Relaxed structures: amorphous AlTmO3 on GaN

The learned potential PET-MAD made the insulator by melting and quenching. DFT then relaxed each cell, the stacks only partly.

A periodic stack with two interfaces, and hydrogen caps where the channel is cut (Al23Ga120H18N120O78Tm23), relaxed in r2SCAN:
382
Lattice="9.5674 5.5237 0 -9.5674 5.5237 0 0 0 45.4957" pbc="T T T"
Ga 4.799 8.27 0.04
Ga -1.627 2.761 0.116
Ga -0.002 5.521 0.131
Ga 3.215 5.514 0.112
Ga 1.6 2.737 0.19
Ga 1.632 8.298 0.167
N -3.167 7.344 0.51
N -7.954 4.641 0.641
N -4.77 4.595 0.642
N 4.808 4.561 0.629
N -6.339 7.352 0.598
N -1.591 10.109 0.557
N -0.016 1.813 0.69
N -1.586 4.6 0.673
N 1.595 4.596 0.716
N 3.211 7.346 0.71
N 6.379 7.318 0.665
N -0.007 7.373 0.673
Ga -3.188 7.362 2.512
Ga -1.599 10.123 2.549
Ga -0.007 1.833 2.627
Ga -7.966 4.623 2.594
Ga -4.781 4.607 2.574
Ga -1.604 4.608 2.612
Ga 1.595 4.607 2.645
Ga 4.796 4.587 2.573
Ga -6.354 7.358 2.568
Ga -0.012 7.372 2.615
Ga 3.199 7.363 2.633
Ga 6.372 7.351 2.601
N 0 0 3.237
N -4.784 2.762 3.237
N -1.595 2.762 3.237
N 1.595 2.762 3.237
N 4.784 2.762 3.237
N -6.378 5.524 3.237
N -3.189 5.524 3.237
N 0 5.524 3.237
N 3.189 5.524 3.237
N 6.378 5.524 3.237
N -1.595 8.286 3.237
N 1.595 8.286 3.237
Ga 0 0 5.194
Ga -4.784 2.762 5.194
Ga -1.595 2.762 5.194
Ga 1.595 2.762 5.194
Ga 4.784 2.762 5.194
Ga -6.378 5.524 5.194
Ga -3.189 5.524 5.194
Ga 0 5.524 5.194
Ga 3.189 5.524 5.194
Ga 6.378 5.524 5.194
Ga -1.595 8.286 5.194
Ga 1.595 8.286 5.194
N -3.189 1.841 5.835
N 0 1.841 5.835
N 3.189 1.841 5.835
N -7.973 4.603 5.835
N -4.784 4.603 5.835
N -1.595 4.603 5.835
N 1.595 4.603 5.835
N 4.784 4.603 5.835
N 7.973 4.603 5.835
N -3.189 7.365 5.835
N 0 7.365 5.835
N 3.189 7.365 5.835
Ga -3.189 1.841 7.792
Ga 0 1.841 7.792
Ga 3.189 1.841 7.792
Ga -7.973 4.603 7.792
Ga -4.784 4.603 7.792
Ga -1.595 4.603 7.792
Ga 1.595 4.603 7.792
Ga 4.784 4.603 7.792
Ga 7.973 4.603 7.792
Ga -3.189 7.365 7.792
Ga 0 7.365 7.792
Ga 3.189 7.365 7.792
N 0 0 8.432
N -4.784 2.762 8.432
N -1.595 2.762 8.432
N 1.595 2.762 8.432
N 4.784 2.762 8.432
N -6.378 5.524 8.432
N -3.189 5.524 8.432
N 0 5.524 8.432
N 3.189 5.524 8.432
N 6.378 5.524 8.432
N -1.595 8.286 8.432
N 1.595 8.286 8.432
Ga 0 0 10.389
Ga -4.784 2.762 10.389
Ga -1.595 2.762 10.389
Ga 1.595 2.762 10.389
Ga 4.784 2.762 10.389
Ga -6.378 5.524 10.389
Ga -3.189 5.524 10.389
Ga 0 5.524 10.389
Ga 3.189 5.524 10.389
Ga 6.378 5.524 10.389
Ga -1.595 8.286 10.389
Ga 1.595 8.286 10.389
N -3.189 1.841 11.029
N 0 1.841 11.029
N 3.189 1.841 11.029
N -7.973 4.603 11.029
N -4.784 4.603 11.029
N -1.595 4.603 11.029
N 1.595 4.603 11.029
N 4.784 4.603 11.029
N 7.973 4.603 11.029
N -3.189 7.365 11.029
N 0 7.365 11.029
N 3.189 7.365 11.029
H -3.189 1.841 12.049
H 0 1.841 12.049
H 3.189 1.841 12.049
H -7.973 4.603 12.049
H -1.595 4.603 12.049
H 4.784 4.603 12.049
H -3.189 7.365 12.049
H 0 7.365 12.049
H 3.189 7.365 12.049
H -3.189 1.841 16.009
H 0 1.841 16.009
H 3.189 1.841 16.009
H -7.973 4.603 16.009
H -1.595 4.603 16.009
H 4.784 4.603 16.009
H -3.189 7.365 16.009
H 0 7.365 16.009
H 3.189 7.365 16.009
N -3.189 1.841 17.029
N 0 1.841 17.029
N 3.189 1.841 17.029
N -7.973 4.603 17.029
N -4.784 4.603 17.029
N -1.595 4.603 17.029
N 1.595 4.603 17.029
N 4.784 4.603 17.029
N 7.973 4.603 17.029
N -3.189 7.365 17.029
N 0 7.365 17.029
N 3.189 7.365 17.029
Ga 0 0 17.669
Ga -4.784 2.762 17.669
Ga -1.595 2.762 17.669
Ga 1.595 2.762 17.669
Ga 4.784 2.762 17.669
Ga -6.378 5.524 17.669
Ga -3.189 5.524 17.669
Ga 0 5.524 17.669
Ga 3.189 5.524 17.669
Ga 6.378 5.524 17.669
Ga -1.595 8.286 17.669
Ga 1.595 8.286 17.669
N 0 0 19.626
N -4.784 2.762 19.626
N -1.595 2.762 19.626
N 1.595 2.762 19.626
N 4.784 2.762 19.626
N -6.378 5.524 19.626
N -3.189 5.524 19.626
N 0 5.524 19.626
N 3.189 5.524 19.626
N 6.378 5.524 19.626
N -1.595 8.286 19.626
N 1.595 8.286 19.626
Ga -3.189 1.841 20.266
Ga 0 1.841 20.266
Ga 3.189 1.841 20.266
Ga -7.973 4.603 20.266
Ga -4.784 4.603 20.266
Ga -1.595 4.603 20.266
Ga 1.595 4.603 20.266
Ga 4.784 4.603 20.266
Ga 7.973 4.603 20.266
Ga -3.189 7.365 20.266
Ga 0 7.365 20.266
Ga 3.189 7.365 20.266
N -3.189 1.841 22.223
N 0 1.841 22.223
N 3.189 1.841 22.223
N -7.973 4.603 22.223
N -4.784 4.603 22.223
N -1.595 4.603 22.223
N 1.595 4.603 22.223
N 4.784 4.603 22.223
N 7.973 4.603 22.223
N -3.189 7.365 22.223
N 0 7.365 22.223
N 3.189 7.365 22.223
Ga 0 0 22.863
Ga -4.784 2.762 22.863
Ga -1.595 2.762 22.863
Ga 1.595 2.762 22.863
Ga 4.784 2.762 22.863
Ga -6.378 5.524 22.863
Ga -3.189 5.524 22.863
Ga 0 5.524 22.863
Ga 3.189 5.524 22.863
Ga 6.378 5.524 22.863
Ga -1.595 8.286 22.863
Ga 1.595 8.286 22.863
N 0 0 24.82
N -4.784 2.762 24.82
N -1.595 2.762 24.82
N 1.595 2.762 24.82
N 4.784 2.762 24.82
N -6.378 5.524 24.82
N -3.189 5.524 24.82
N 0 5.524 24.82
N 3.189 5.524 24.82
N 6.378 5.524 24.82
N -1.595 8.286 24.82
N 1.595 8.286 24.82
Ga -3.177 1.835 25.43
Ga -1.611 4.585 25.448
Ga 1.618 4.599 25.438
Ga -0.006 1.832 25.491
Ga -4.783 4.611 25.473
Ga 4.781 4.604 25.499
Ga 7.975 4.612 25.454
Ga -6.371 7.365 25.492
Ga -3.199 7.379 25.474
Ga -0.002 7.39 25.454
Ga 3.186 7.363 25.471
Ga 1.585 10.126 25.48
N -3.143 1.832 27.323
N -0.005 1.819 27.439
N -4.761 4.635 27.427
N -1.591 4.585 27.437
N 1.624 4.629 27.406
N 7.976 4.615 27.364
N -3.214 7.412 27.406
N 3.191 7.382 27.409
N 1.561 10.103 27.424
N 3.185 1.843 27.453
N 4.759 4.625 27.458
N -0.013 7.378 27.451
Ga 0.009 5.52 27.754
Ga -4.727 2.739 27.933
Ga 1.575 2.77 28.044
Ga -6.413 5.508 28.038
Ga 6.387 5.54 28.019
Ga -3.155 5.591 28.047
Ga -1.611 2.721 28.131
Ga 3.197 5.584 28.143
Ga -1.629 8.332 28.059
Ga 1.609 8.271 28.125
Ga -0.028 11.013 28.094
Ga 4.767 2.791 28.155
O -4.381 2.659 29.7
O 1.432 2.941 29.843
O 6.615 5.68 29.818
O -1.805 8.607 29.838
O -6.49 5.189 29.852
O -3.06 5.799 29.872
O -1.618 2.59 29.956
O 4.659 2.879 30.006
O 3.014 5.657 29.985
O 1.689 8.161 29.954
O -0.115 10.883 29.994
Tm -4.545 4.529 30.745
Al 7.847 4.704 30.697
Al 6.386 7.302 30.817
Al 2.123 9.584 30.845
Tm 0.08 1.769 31.056
Tm 3.059 3.76 31.091
Al 3.242 6.996 31.215
Tm -3.189 7.529 31.191
O 4.928 6.564 31.739
O 3.469 8.74 31.716
O 7.678 6.392 31.936
O -3.275 3.379 32.062
O -4.948 6.275 32.13
O -7.818 5.037 32.23
O -2.34 9.366 32.158
O 1.91 2.221 32.274
Al -6.633 6.302 32.541
O 2.059 6.477 32.547
O -1.883 6.761 32.846
O 3.886 4.036 33.097
Tm -1.879 4.63 33.098
O -0.506 2.891 33.231
Tm 5.751 5.174 33.206
O -0.019 8.829 33.447
Al -1.385 1.339 33.594
Al 1.135 7.546 33.641
Tm -4.921 2.998 33.73
Al -1.746 8.336 33.732
O 0.144 0.562 33.781
Al 1.089 2.09 34.001
Al 1.197 10.168 34.056
O -6.889 6.415 34.286
O 4.447 6.523 34.34
O -3.399 8.72 34.34
O 2.426 8.672 34.259
Tm 2.665 5.466 34.53
O -3.226 4.423 34.559
O 6.933 6.401 34.636
Tm 4.143 2.52 34.768
O 1.944 3.444 34.827
O 0.712 6.425 34.962
O -1.436 8.389 35.714
O 1.057 10.028 35.859
O 0.089 2.066 35.956
O -4.998 3.098 35.989
O 4.979 4.294 36.281
Tm 5.421 6.606 36.307
O -4.059 7.108 36.33
Al -3.119 8.653 36.359
Al 1.407 3.003 36.476
Tm -3.472 4.482 36.631
O 3.013 6.343 36.61
Tm 2.59 8.511 36.599
Al -0.398 9.488 36.625
O 2.954 2.343 36.884
O -2.616 2.498 37.019
Al -1.135 1.59 37.095
O 8.138 5.339 37.105
Tm 0.078 6.152 37.125
O 1.245 4.388 37.461
Al -5.276 7.02 37.596
O 0.492 8.288 37.698
O -5.255 5.302 37.829
O -1.833 5.385 37.831
Tm 3.487 4.485 37.906
O -2.617 8.822 38.204
O 5.21 6.049 38.586
O -0.757 1.563 38.826
O 4.503 2.645 38.902
O 3.165 8.363 38.99
Tm 7.291 5.319 39.175
O 2.701 5.74 39.476
Al -1.737 5.448 39.611
O -0.067 6.159 39.596
Al 4.008 6.898 39.576
Al -3.467 8.17 39.625
Tm -5.773 4.801 39.797
Tm 0.747 8.48 39.826
O -2.963 6.59 40.323
Al -0.988 2.291 40.357
O -0.766 9.757 40.411
O -1.732 3.898 40.52
Al 1.349 5.653 40.532
O 6.136 3.95 40.895
O -5.983 6.591 40.957
O 2.03 9.818 41.019
O 7.383 6.706 41.16
O 4.373 6.878 41.32
O -4.679 4.179 41.432
O 0.312 1.993 41.508
O 1.838 4.391 41.567
O 1.203 7.167 41.573
Tm -7.624 6.129 42.046
Tm -3.202 2.933 42.283
Tm 7.903 4.678 42.282
Tm 4.608 4.756 42.297
Tm -4.335 6.338 42.332
Tm 3.213 8.432 42.391
Al 0.328 7.343 43.121
Al -0.164 2.03 43.174
Al 1.571 4.535 43.229
O -4.76 8.251 43.444
O -1.138 8.29 43.489
O -0.029 0.289 43.588
O -3.126 5.157 43.588
O 6.25 5.316 43.561
O -6.264 5.474 43.565
O 0.277 5.663 43.746
O 4.808 8.097 43.744
O -1.608 2.702 43.763
O 1.266 2.881 43.833
O 3.074 5.236 43.795
O 1.625 8.263 43.847
Ga -4.771 8.281 45.299
Ga -6.333 5.503 45.406
Ga -3.169 5.453 45.373
Ga 6.353 5.508 45.407
Ga -1.566 8.269 45.384
Ga 0.013 11.036 45.486

A periodic stack with two interfaces, and hydrogen caps where the channel is cut (Al23Ga120H18N120O78Tm23), relaxed in r2SCAN:
382
Lattice="9.5674 5.5237 0 -9.5674 5.5237 0 0 0 46.1541" pbc="T T T"
Ga 1.579 2.665 0.012
Ga 6.373 5.488 0.04
Ga 4.784 8.258 0.005
Ga -1.601 2.757 0.131
Ga -3.215 5.515 0.056
Ga -0.017 5.475 0.136
Ga -1.538 8.192 0.117
N 1.615 4.538 0.605
N 4.78 4.565 0.613
N -6.367 7.332 0.615
N 3.207 7.339 0.64
N -1.599 10.075 0.64
N 1.574 10.093 0.578
N -0.024 1.79 0.656
N -4.779 4.561 0.651
N -1.63 4.588 0.72
N -3.178 7.337 0.678
N 0.062 7.301 0.728
N 6.373 7.335 0.675
Ga 0 1.831 2.603
Ga -4.784 4.596 2.595
Ga -1.605 4.606 2.641
Ga 1.606 4.593 2.578
Ga 4.78 4.595 2.57
Ga -6.371 7.363 2.57
Ga -3.192 7.364 2.606
Ga 0.014 7.362 2.636
Ga 3.19 7.362 2.582
Ga 6.371 7.362 2.611
Ga -1.592 10.126 2.59
Ga 1.59 10.122 2.555
N 0 0 3.237
N -4.784 2.762 3.237
N -1.595 2.762 3.237
N 1.595 2.762 3.237
N 4.784 2.762 3.237
N -6.378 5.524 3.237
N -3.189 5.524 3.237
N 0 5.524 3.237
N 3.189 5.524 3.237
N 6.378 5.524 3.237
N -1.595 8.286 3.237
N 1.595 8.286 3.237
Ga 0 0 5.194
Ga -4.784 2.762 5.194
Ga -1.595 2.762 5.194
Ga 1.595 2.762 5.194
Ga 4.784 2.762 5.194
Ga -6.378 5.524 5.194
Ga -3.189 5.524 5.194
Ga 0 5.524 5.194
Ga 3.189 5.524 5.194
Ga 6.378 5.524 5.194
Ga -1.595 8.286 5.194
Ga 1.595 8.286 5.194
N -3.189 1.841 5.834
N 0 1.841 5.834
N 3.189 1.841 5.834
N -7.973 4.603 5.834
N -4.784 4.603 5.834
N -1.595 4.603 5.834
N 1.595 4.603 5.834
N 4.784 4.603 5.834
N 7.973 4.603 5.834
N -3.189 7.365 5.834
N 0 7.365 5.834
N 3.189 7.365 5.834
Ga -3.189 1.841 7.792
Ga 0 1.841 7.792
Ga 3.189 1.841 7.792
Ga -7.973 4.603 7.792
Ga -4.784 4.603 7.792
Ga -1.595 4.603 7.792
Ga 1.595 4.603 7.792
Ga 4.784 4.603 7.792
Ga 7.973 4.603 7.792
Ga -3.189 7.365 7.792
Ga 0 7.365 7.792
Ga 3.189 7.365 7.792
N 0 0 8.432
N -4.784 2.762 8.432
N -1.595 2.762 8.432
N 1.595 2.762 8.432
N 4.784 2.762 8.432
N -6.378 5.524 8.432
N -3.189 5.524 8.432
N 0 5.524 8.432
N 3.189 5.524 8.432
N 6.378 5.524 8.432
N -1.595 8.286 8.432
N 1.595 8.286 8.432
Ga 0 0 10.389
Ga -4.784 2.762 10.389
Ga -1.595 2.762 10.389
Ga 1.595 2.762 10.389
Ga 4.784 2.762 10.389
Ga -6.378 5.524 10.389
Ga -3.189 5.524 10.389
Ga 0 5.524 10.389
Ga 3.189 5.524 10.389
Ga 6.378 5.524 10.389
Ga -1.595 8.286 10.389
Ga 1.595 8.286 10.389
N -3.189 1.841 11.029
N 0 1.841 11.029
N 3.189 1.841 11.029
N -7.973 4.603 11.029
N -4.784 4.603 11.029
N -1.595 4.603 11.029
N 1.595 4.603 11.029
N 4.784 4.603 11.029
N 7.973 4.603 11.029
N -3.189 7.365 11.029
N 0 7.365 11.029
N 3.189 7.365 11.029
H -3.189 1.841 12.049
H 0 1.841 12.049
H 3.189 1.841 12.049
H -7.973 4.603 12.049
H -1.595 4.603 12.049
H 4.784 4.603 12.049
H -3.189 7.365 12.049
H 0 7.365 12.049
H 3.189 7.365 12.049
H -3.189 1.841 16.009
H 0 1.841 16.009
H 3.189 1.841 16.009
H -7.973 4.603 16.009
H -1.595 4.603 16.009
H 4.784 4.603 16.009
H -3.189 7.365 16.009
H 0 7.365 16.009
H 3.189 7.365 16.009
N -3.189 1.841 17.029
N 0 1.841 17.029
N 3.189 1.841 17.029
N -7.973 4.603 17.029
N -4.784 4.603 17.029
N -1.595 4.603 17.029
N 1.595 4.603 17.029
N 4.784 4.603 17.029
N 7.973 4.603 17.029
N -3.189 7.365 17.029
N 0 7.365 17.029
N 3.189 7.365 17.029
Ga 0 0 17.669
Ga -4.784 2.762 17.669
Ga -1.595 2.762 17.669
Ga 1.595 2.762 17.669
Ga 4.784 2.762 17.669
Ga -6.378 5.524 17.669
Ga -3.189 5.524 17.669
Ga 0 5.524 17.669
Ga 3.189 5.524 17.669
Ga 6.378 5.524 17.669
Ga -1.595 8.286 17.669
Ga 1.595 8.286 17.669
N 0 0 19.626
N -4.784 2.762 19.626
N -1.595 2.762 19.626
N 1.595 2.762 19.626
N 4.784 2.762 19.626
N -6.378 5.524 19.626
N -3.189 5.524 19.626
N 0 5.524 19.626
N 3.189 5.524 19.626
N 6.378 5.524 19.626
N -1.595 8.286 19.626
N 1.595 8.286 19.626
Ga -3.189 1.841 20.266
Ga 0 1.841 20.266
Ga 3.189 1.841 20.266
Ga -7.973 4.603 20.266
Ga -4.784 4.603 20.266
Ga -1.595 4.603 20.266
Ga 1.595 4.603 20.266
Ga 4.784 4.603 20.266
Ga 7.973 4.603 20.266
Ga -3.189 7.365 20.266
Ga 0 7.365 20.266
Ga 3.189 7.365 20.266
N -3.189 1.841 22.223
N 0 1.841 22.223
N 3.189 1.841 22.223
N -7.973 4.603 22.223
N -4.784 4.603 22.223
N -1.595 4.603 22.223
N 1.595 4.603 22.223
N 4.784 4.603 22.223
N 7.973 4.603 22.223
N -3.189 7.365 22.223
N 0 7.365 22.223
N 3.189 7.365 22.223
Ga 0 0 22.863
Ga -4.784 2.762 22.863
Ga -1.595 2.762 22.863
Ga 1.595 2.762 22.863
Ga 4.784 2.762 22.863
Ga -6.378 5.524 22.863
Ga -3.189 5.524 22.863
Ga 0 5.524 22.863
Ga 3.189 5.524 22.863
Ga 6.378 5.524 22.863
Ga -1.595 8.286 22.863
Ga 1.595 8.286 22.863
N 0 0 24.82
N -4.784 2.762 24.82
N -1.595 2.762 24.82
N 1.595 2.762 24.82
N 4.784 2.762 24.82
N -6.378 5.524 24.82
N -3.189 5.524 24.82
N 0 5.524 24.82
N 3.189 5.524 24.82
N 6.378 5.524 24.82
N -1.595 8.286 24.82
N 1.595 8.286 24.82
Ga 0.003 1.843 25.433
Ga 3.187 1.843 25.441
Ga 1.603 4.618 25.442
Ga -4.791 4.607 25.472
Ga -1.606 4.62 25.456
Ga 4.787 4.62 25.485
Ga 7.972 4.614 25.451
Ga -3.196 7.364 25.479
Ga 0.011 7.381 25.453
Ga 3.181 7.366 25.496
Ga 6.38 7.361 25.463
Ga 1.598 10.12 25.466
N -3.156 1.861 27.425
N 0.008 1.884 27.371
N 3.165 1.892 27.368
N -7.97 4.619 27.395
N -4.831 4.627 27.419
N -1.638 4.689 27.403
N 1.607 4.684 27.361
N 4.814 4.683 27.445
N 7.991 4.652 27.387
N 0.019 7.448 27.393
N -3.215 7.399 27.459
N 3.184 7.398 27.457
Ga 1.582 2.831 27.943
Ga 0.044 0.052 28.008
Ga -4.77 2.784 28.023
Ga -1.569 2.834 27.953
Ga 4.733 2.825 28.023
Ga 0.003 5.619 27.959
Ga -1.587 8.33 27.961
Ga -3.268 5.54 28.113
Ga -6.434 5.589 28.055
Ga 3.191 5.576 28.133
Ga 6.433 5.55 28.1
Ga 1.604 8.344 28.158
O 4.473 2.945 29.835
O -1.39 3.032 29.796
O 1.472 3.207 29.77
O -0.028 5.642 29.789
O 5.003 8.127 29.848
O -1.58 8.488 29.829
O 0.071 10.999 29.834
O -3.738 5.643 29.922
O -6.642 5.752 29.863
O 3.215 5.461 29.999
O 6.905 5.597 30.005
O 1.651 8.256 30.006
Al -0.023 3.986 30.377
Al 3.029 3.742 30.508
Al -1.252 10.099 30.51
Al -5.242 5.407 30.845
Tm -2.912 1.995 30.916
Tm -3.296 7.601 30.984
Tm 3.366 7.54 31.222
Tm 0.092 7.286 31.312
Tm -8.131 5.246 31.619
O -6.059 4.189 31.843
O -1.759 6.65 31.963
O -0.443 9.595 32.011
O 2.693 3.125 32.119
O -0.206 4.11 32.061
O -4.971 6.661 32.131
O 5.262 6.779 32.337
O 5.783 3.612 32.415
O 1.825 6.614 32.432
O 0.298 1.139 32.841
Al 4.197 2.916 33.022
Al 5.576 5.214 33.139
Tm -1.905 4.934 33.203
O -3.781 3.996 33.343
Tm 0.84 3.062 33.51
O 3.948 4.758 33.607
O -7.643 4.853 33.918
Tm -5.512 5.285 33.864
Al 2.617 5.928 33.876
O 6.768 5.818 34.291
Tm -0.418 10.641 34.264
O -0.929 3.524 34.548
O 3.39 7.373 34.556
O -5.396 7.549 34.571
Tm 5.465 7.834 34.627
O -1.73 6.24 34.767
O 1.559 5.027 34.953
O -0.016 8.668 35.024
Al -1.405 7.736 35.603
Tm 2.112 8.838 35.647
O -2.843 8.735 35.723
Al 4.99 2.934 35.852
O -5.286 4.368 35.863
Tm -0.463 4.971 36.043
O 4.512 4.561 36.282
O 8.746 5.56 36.453
Tm 6.594 5.351 36.589
O 5.799 7.333 36.665
O -7.728 5.085 36.984
Tm 2.664 5.262 37.053
O -0.87 6.928 37.071
O 2.079 7.325 37.237
O 0.999 4.056 37.445
O -4.945 7.702 37.399
O -1.594 3.812 37.454
Tm -5.835 5.758 37.528
Al -9.228 5.509 37.777
Tm -3.441 3.308 38.094
Al -0.228 3.212 38.35
Tm 0.381 7.553 38.547
O 6.117 4.73 38.625
O 0.347 1.55 38.672
Al 4.942 3.408 38.673
O 3.45 4.3 39.018
O -4.437 4.992 39.018
O 0.32 9.703 39.019
O -2.497 2.271 39.666
O -6.508 6.439 39.659
O 1.321 6.024 39.797
O -3.973 7.792 39.937
O -0.263 3.827 40.029
Al -4.841 6.239 40.216
O -1.137 6.988 40.151
Al 2.774 5.203 40.371
Tm 6.08 5.996 40.432
Tm 1.533 2.206 40.467
Al -0.203 5.586 40.828
Al -2.391 8.09 40.763
Tm 1.143 9.885 40.984
Al -1.578 2.888 41.149
O 7.187 4.342 41.158
O 3.998 6.204 41.162
O 2.254 3.924 41.48
O -0.199 1.961 41.876
O 2.969 9.225 41.892
O -1.488 4.536 41.997
O -4.832 6.03 42.003
O -2.883 1.898 42.08
O -7.744 6.106 42.157
O 0.722 6.248 42.311
O -0.067 8.927 42.277
O -2.598 7.61 42.416
Al -6.258 5.231 42.703
Tm 3.352 7.356 42.965
Al 0.593 1.277 43.295
Al -3.857 6.849 43.32
Tm -1.932 9.65 43.251
Tm 1.573 4.485 43.391
Al 0.176 7.575 43.398
Al -1.701 4.629 43.726
Al -3.086 1.837 43.778
O 9.335 5.593 44.238
O 1.33 2.532 44.306
O 3.127 5.526 44.262
O -3.08 5.554 44.319
O 1.662 7.904 44.306
O 4.907 7.999 44.295
O -4.46 8.145 44.303
O -1.871 2.972 44.423
O -6.108 5.42 44.365
O 6.527 5.701 44.354
O -0.226 5.259 44.463
O -1.125 8.099 44.503
Ga -6.367 5.482 46.128
Ga 3.214 5.509 46.106
Ga -4.76 8.247 46.079
Ga 1.606 8.227 46.126
Ga -0.038 11.003 46.087
